Relaxed structures: P-421m AgYTe2(101) on I-4 BAsO4(100)

1 cell of AgYTe2(101) on 2 of BAsO4(100), with [010] along [001]; the film is strained by +4.7% and −4.5% in the plane and +0.5% along its normal. The learned potential PET-MAD placed the film on the substrate, for up to three pairs of terminations. DFT then relaxed up to 6 Å on each side of the interface, with the rest of the substrate held and the rest of the film rigid, and the same atoms of each slab alone.

The interface (12 Ag, 18 As, 18 B, 72 O, 24 Te and 12 Y atoms), relaxed in r2SCAN+rVV10:
156
Lattice="0 6.8046 0 -8.8945 0 0 0 0 57.6" pbc="T T F"
O -5.938 4.058 7.249
O -1.49 4.058 7.249
O -7.971 5.933 7.941
O -3.524 5.933 7.941
As -6.614 4.945 8.388
As -2.167 4.945 8.388
B -8.757 6.535 8.884
B -4.31 6.535 8.884
O -5.6 6.198 9.133
O -1.153 6.198 9.133
O -8.195 0.785 9.593
O -3.748 0.785 9.593
O -7.348 4.258 9.788
O -2.9 4.258 9.788
O -5.695 2.603 10.07
O -1.248 2.603 10.07
As -4.477 1.728 10.821
As -0.03 1.728 10.821
B -6.681 3.441 10.772
B -2.234 3.441 10.772
O -7.686 2.638 11.504
O -3.239 2.638 11.504
O -5.947 4.206 11.797
O -1.5 4.206 11.797
O -5.18 0.8 12.038
O -0.732 0.8 12.038
O -7.902 6.006 12.304
O -3.455 6.006 12.304
B -4.447 0 13.031
B 0 0 13.031
As -6.671 5.103 13.031
As -2.224 5.103 13.031
O -5.439 6.006 13.764
O -0.992 6.006 13.764
O -8.161 0.798 14.023
O -3.714 0.798 14.023
O -7.404 4.2 14.262
O -2.957 4.2 14.262
O -5.679 2.604 14.521
O -1.232 2.604 14.521
As -4.447 1.701 15.254
As 0 1.701 15.254
B -6.671 3.402 15.254
B -2.224 3.402 15.254
O -7.663 2.604 15.988
O -3.216 2.604 15.988
O -5.937 4.2 16.246
O -1.49 4.2 16.246
O -5.181 0.798 16.486
O -0.734 0.798 16.486
O -7.902 6.006 16.744
O -3.455 6.006 16.744
B -4.447 0 17.478
B 0 0 17.478
As -6.671 5.103 17.478
As -2.224 5.103 17.478
O -5.439 6.006 18.211
O -0.992 6.006 18.211
O -8.161 0.798 18.47
O -3.714 0.798 18.47
O -7.404 4.2 18.709
O -2.957 4.2 18.709
O -5.679 2.604 18.968
O -1.232 2.604 18.968
As -4.447 1.701 19.701
As 0 1.701 19.701
B -6.671 3.402 19.701
B -2.224 3.402 19.701
O -7.663 2.604 20.435
O -3.216 2.604 20.435
O -5.937 4.2 20.693
O -1.49 4.2 20.693
O -5.181 0.798 20.933
O -0.734 0.798 20.933
O -7.902 6.006 21.191
O -3.455 6.006 21.191
As -6.676 5.096 21.918
As -2.228 5.107 21.906
B -4.457 6.8 21.933
B -0.005 6.797 21.916
O -1 6 22.642
O -5.453 5.997 22.651
O -8.17 0.787 22.909
O -3.74 0.77 22.964
O -7.383 4.174 23.14
O -2.98 4.187 23.099
O -1.249 2.59 23.329
O -5.677 2.555 23.506
As -0.033 1.712 24.092
B -2.22 3.41 24.075
As -4.419 1.682 24.217
B -6.693 3.378 24.171
O -7.723 2.602 24.859
O -3.177 2.624 24.853
O -1.462 4.239 25.003
O -6.028 4.174 25.2
O -0.78 0.852 25.344
O -5.043 0.879 25.569
O -7.818 6.214 25.582
O -3.415 5.987 25.72
B -0.037 0.038 26.274
As -2.162 5.014 26.336
As -6.78 5.12 26.384
B -4.385 6.749 26.48
O -0.904 5.954 26.977
O -5.447 5.948 27.099
O -2.594 3.966 27.526
O -7.396 4.57 27.817
Te -8.183 1.424 28.156
Te -3.714 0.706 28.607
Y -1.862 2.944 29.267
Y -6.438 5.973 29.401
Ag -1.139 6.696 29.664
Ag -6.76 2.665 30.609
Te -4.353 4.116 30.629
Te -8.827 4.553 30.913
Te -1.856 1.335 32.145
Te -6.459 0.528 32.312
Ag -3.825 6.149 32.537
Y -4.435 2.625 33.261
Y -0.155 6.049 33.625
Ag -0.684 2.643 34.42
Te -6.994 4.005 34.448
Te -2.674 4.673 34.729
Te -4.511 1.274 36.066
Te -0.196 0.6 36.346
Ag -6.501 6.047 36.375
Y -7.036 2.652 37.17
Y -2.799 6.049 37.53
Ag -3.328 2.643 38.325
Te -0.744 4.005 38.353
Te -5.318 4.673 38.634
Te -7.155 1.274 39.971
Te -2.84 0.6 40.251
Ag -0.251 6.047 40.28
Y -0.785 2.652 41.075
Y -5.444 6.049 41.435
Ag -5.972 2.643 42.23
Te -3.388 4.005 42.258
Te -7.962 4.673 42.539
Te -0.904 1.274 43.876
Te -5.484 0.6 44.156
Ag -2.895 6.047 44.185
Y -3.429 2.652 44.98
Y -8.088 6.049 45.34
Ag -8.566 2.613 46.105
Te -6.036 4.01 46.099
Te -1.69 4.649 46.385
Te -3.664 1.235 47.778
Te -8.113 0.624 48.082
Ag -5.639 6.036 48.109
Y -6.18 2.893 48.854
Y -1.775 5.941 49.096
Ag -2.354 2.894 49.488
Te -8.806 3.91 50.213
Te -4.354 4.796 50.309

The strained slab of P-421m AgYTe2(101) alone (12 Ag, 24 Te and 12 Y atoms), relaxed in r2SCAN+rVV10:
48
Lattice="0 6.8046 0 -8.8945 0 0 0 0 35.84" pbc="T T F"
Te -8.13 1.467 6.86
Te -3.693 0.574 7.02
Ag -1.218 6.391 7.711
Y -1.83 2.61 8.122
Y -6.341 6.363 8.361
Ag -6.906 2.656 9.104
Te -4.414 4.074 9.123
Te -8.845 4.699 9.44
Te -1.917 1.321 10.837
Te -6.469 0.666 11.122
Ag -3.916 6.072 11.083
Y -4.43 2.747 11.869
Y -0.176 6.104 12.245
Ag -0.705 2.699 13.04
Te -7.015 4.06 13.068
Te -2.695 4.728 13.349
Te -4.532 1.329 14.686
Te -0.217 0.655 14.966
Ag -6.522 6.102 14.995
Y -7.057 2.707 15.79
Y -2.82 6.104 16.15
Ag -3.349 2.699 16.945
Te -0.765 4.06 16.973
Te -5.339 4.728 17.254
Te -7.176 1.329 18.591
Te -2.861 0.655 18.871
Ag -0.272 6.102 18.9
Y -0.806 2.707 19.695
Y -5.465 6.104 20.055
Ag -5.993 2.699 20.851
Te -3.409 4.06 20.878
Te -7.983 4.728 21.16
Te -0.925 1.329 22.496
Te -5.505 0.655 22.776
Ag -2.916 6.102 22.805
Y -3.45 2.707 23.6
Y -8.108 6.104 23.961
Ag -8.587 2.668 24.725
Te -6.057 4.065 24.719
Te -1.711 4.704 25.006
Te -3.685 1.29 26.398
Te -8.133 0.679 26.702
Ag -5.66 6.091 26.729
Y -6.201 2.948 27.474
Y -1.796 5.996 27.716
Ag -2.375 2.949 28.108
Te -8.827 3.965 28.833
Te -4.375 4.851 28.929
